Relaxed structures from a DFT study of Te on As's site at the coherent twin boundary on (111) in InAs (F-43m)

They can include metastable forms and reference structures, such as a clean host or a free molecule. Learned potentials proposed many of the starting structures, and made any amorphous part.

A guest at one site (As119In120Te, charge +1), relaxed in r2SCAN:
240
Lattice="12.9594 -7.4821 0 0 14.9643 0 0 0 35.287" pbc="T T T"
As 6.48 -3.74 2.632
As 10.8 -3.741 2.633
As 0.001 0 2.632
As 4.32 0.001 2.633
As 8.64 0.001 2.63
As 2.161 3.741 2.633
As 6.481 3.742 2.632
As 10.801 3.742 2.633
As 0.001 7.482 2.632
As 4.321 7.483 2.629
As 8.641 7.483 2.633
As 2.16 11.224 2.633
In 8.64 -4.987 3.507
In 2.161 -1.246 3.507
In 6.482 -1.246 3.505
In 10.8 -1.246 3.505
In 0.001 2.495 3.507
In 4.321 2.495 3.507
In 8.641 2.494 3.505
In 2.162 6.236 3.505
In 6.48 6.236 3.505
In 10.801 6.236 3.507
In 0.001 9.976 3.507
In 4.321 9.976 3.505
As 8.64 -4.987 6.154
As 2.162 -1.246 6.154
As 6.483 -1.245 6.151
As 10.799 -1.245 6.151
As 0.002 2.495 6.154
As 4.322 2.496 6.154
As 8.641 2.493 6.151
As 2.163 6.237 6.151
As 6.479 6.237 6.151
As 10.801 6.236 6.154
As 0.002 9.976 6.154
As 4.321 9.975 6.151
In 10.8 -6.233 7.031
In 4.325 -2.495 7.024
In 8.642 -2.492 7.033
In 2.163 1.249 7.031
In 6.482 1.248 7.033
In 10.801 1.248 7.033
In 0.002 4.993 7.024
In 4.322 4.99 7.033
In 8.638 4.987 7.025
In 2.162 8.73 7.033
In 6.481 8.73 7.033
In 0.002 12.47 7.031
As 10.8 -6.234 9.691
As 4.333 -2.5 9.682
As 8.642 -2.492 9.692
As 2.162 1.249 9.691
As 6.482 1.247 9.692
As 10.799 1.248 9.692
As 0.001 5.002 9.681
As 4.321 4.991 9.692
As 8.63 4.982 9.682
As 2.163 8.73 9.692
As 6.48 8.729 9.692
As 0.002 12.47 9.691
In 2.174 -1.254 10.54
In 0.001 2.51 10.539
In 10.787 6.228 10.539
In 8.638 -4.986 10.56
In 6.482 -1.246 10.568
In 10.799 -1.245 10.567
In 4.323 2.496 10.56
In 8.64 2.493 10.568
In 2.162 6.237 10.567
In 6.479 6.236 10.567
In 0.001 9.974 10.56
In 4.321 9.975 10.567
As 8.628 -4.98 13.212
As 2.196 -1.266 13.195
As 6.481 -1.246 13.218
As 10.8 -1.246 13.217
As 0.001 2.535 13.195
As 4.334 2.502 13.211
As 8.641 2.494 13.218
As 2.162 6.236 13.217
As 6.481 6.236 13.218
As 10.766 6.216 13.195
As 0.001 9.962 13.211
As 4.321 9.977 13.217
In 0 0.001 13.856
In 6.471 -3.735 14.105
In 10.78 -3.739 14.091
In 4.332 0.018 14.091
In 8.64 0.001 14.096
In 2.181 3.743 14.091
In 6.49 3.747 14.105
In 10.81 3.723 14.091
In 0.001 7.471 14.105
In 4.321 7.483 14.096
In 8.629 7.5 14.092
In 2.152 11.205 14.091
As 10.79 -3.699 16.742
As 4.361 -0.013 16.743
As 8.64 0 16.744
As 10.768 3.712 16.743
As 2.169 3.783 16.742
As 4.32 7.482 16.743
As 8.599 7.469 16.743
As 2.192 11.195 16.742
As 6.477 -3.74 16.752
Te 0.001 0 16.751
As 6.483 3.743 16.752
As 0 7.479 16.751
In 8.619 -2.477 17.647
In 10.794 1.221 17.647
In 6.505 1.255 17.647
In 4.34 5.006 17.647
In 2.165 8.703 17.647
In 6.454 8.737 17.647
In 10.604 -6.121 17.722
In 4.327 -2.498 17.661
In 2.357 1.361 17.723
In 0 4.997 17.661
In 8.632 4.984 17.661
In 0 12.242 17.723
As 10.789 -6.23 20.332
As 4.329 -2.501 20.295
As 8.638 -2.494 20.289
As 6.48 1.247 20.289
As 10.798 1.245 20.288
As 2.169 1.252 20.332
As -0.001 4.999 20.295
As 4.32 4.988 20.288
As 8.629 4.981 20.296
As 2.159 8.727 20.288
As 6.478 8.729 20.288
As -0.001 12.459 20.332
In 12.958 -4.967 21.182
In 2.178 -1.259 21.182
In 6.484 -1.244 21.181
In 10.792 -1.245 21.181
In 4.339 2.505 21.2
In 8.639 2.486 21.181
In 2.165 6.237 21.181
In 6.473 6.239 21.181
In 10.779 6.223 21.182
In -0.001 9.952 21.2
In 4.318 9.968 21.181
In 8.618 9.987 21.2
As 12.958 -4.988 23.818
As 6.479 -1.247 23.818
As 10.797 -1.248 23.818
As 4.323 2.496 23.831
As 8.639 2.492 23.818
As 12.958 2.487 23.831
As 2.159 6.234 23.817
As 6.477 6.235 23.818
As 10.798 6.234 23.818
As 4.318 9.974 23.818
As 8.633 9.978 23.831
As 2.159 13.716 23.818
In 10.798 -3.74 24.708
In 4.32 -0.002 24.708
In 8.638 -0.001 24.71
In 12.958 -0.008 24.712
In 2.158 3.742 24.708
In 6.484 3.743 24.713
In 10.796 3.739 24.708
In 4.318 7.481 24.71
In 8.636 7.48 24.708
In 12.958 7.481 24.705
In 2.16 11.221 24.708
In 6.472 11.225 24.713
As 6.477 -3.741 27.359
As 10.799 -3.742 27.355
As -0.001 -0.001 27.353
As 4.319 -0.001 27.356
As 8.639 -0.001 27.357
As 2.159 3.74 27.355
As 6.481 3.742 27.359
As 10.798 3.741 27.356
As -0.001 7.479 27.359
As 4.319 7.481 27.357
As 8.639 7.481 27.356
As 2.159 11.223 27.355
In 8.639 -4.988 28.235
In 2.159 -1.247 28.236
In 6.479 -1.246 28.238
In 10.798 -1.248 28.238
In -0.001 2.493 28.236
In 4.32 2.494 28.235
In 8.64 2.493 28.238
In 2.16 6.234 28.238
In 6.479 6.236 28.238
In 10.799 6.235 28.236
In -0.001 9.975 28.235
In 4.318 9.976 28.238
As 8.639 -4.989 30.875
As 2.159 -1.247 30.875
As 6.479 -1.247 30.878
As 10.798 -1.248 30.877
As -0.001 2.493 30.875
As 4.319 2.493 30.875
As 8.639 2.494 30.878
As 2.159 6.234 30.877
As 6.479 6.235 30.878
As 10.799 6.235 30.876
As -0.001 9.976 30.875
As 4.319 9.976 30.877
In 10.799 -6.235 31.754
In 4.319 -2.494 31.755
In 8.639 -2.495 31.755
In 2.16 1.247 31.754
In 6.479 1.247 31.755
In 10.8 1.247 31.755
In 0 4.987 31.755
In 4.32 4.987 31.755
In 8.64 4.988 31.755
In 2.159 8.729 31.755
In 6.48 8.729 31.755
In 0 12.47 31.754
As 10.8 -6.235 34.397
As 4.319 -2.494 34.398
As 8.64 -2.495 34.397
As 2.16 1.247 34.397
As 6.479 1.247 34.398
As 10.8 1.247 34.397
As 0 4.988 34.398
As 4.32 4.987 34.397
As 8.64 4.988 34.398
As 2.159 8.729 34.397
As 6.48 8.729 34.397
As 0 12.47 34.397
In 6.48 -3.741 35.274
In 10.8 -3.741 35.274
In 0 0 35.274
In 4.32 0 35.274
In 8.64 0 35.272
In 2.16 3.741 35.274
In 6.48 3.741 35.274
In 10.8 3.741 35.274
In 0 7.482 35.274
In 4.32 7.482 35.272
In 8.64 7.483 35.274
In 2.16 11.223 35.274
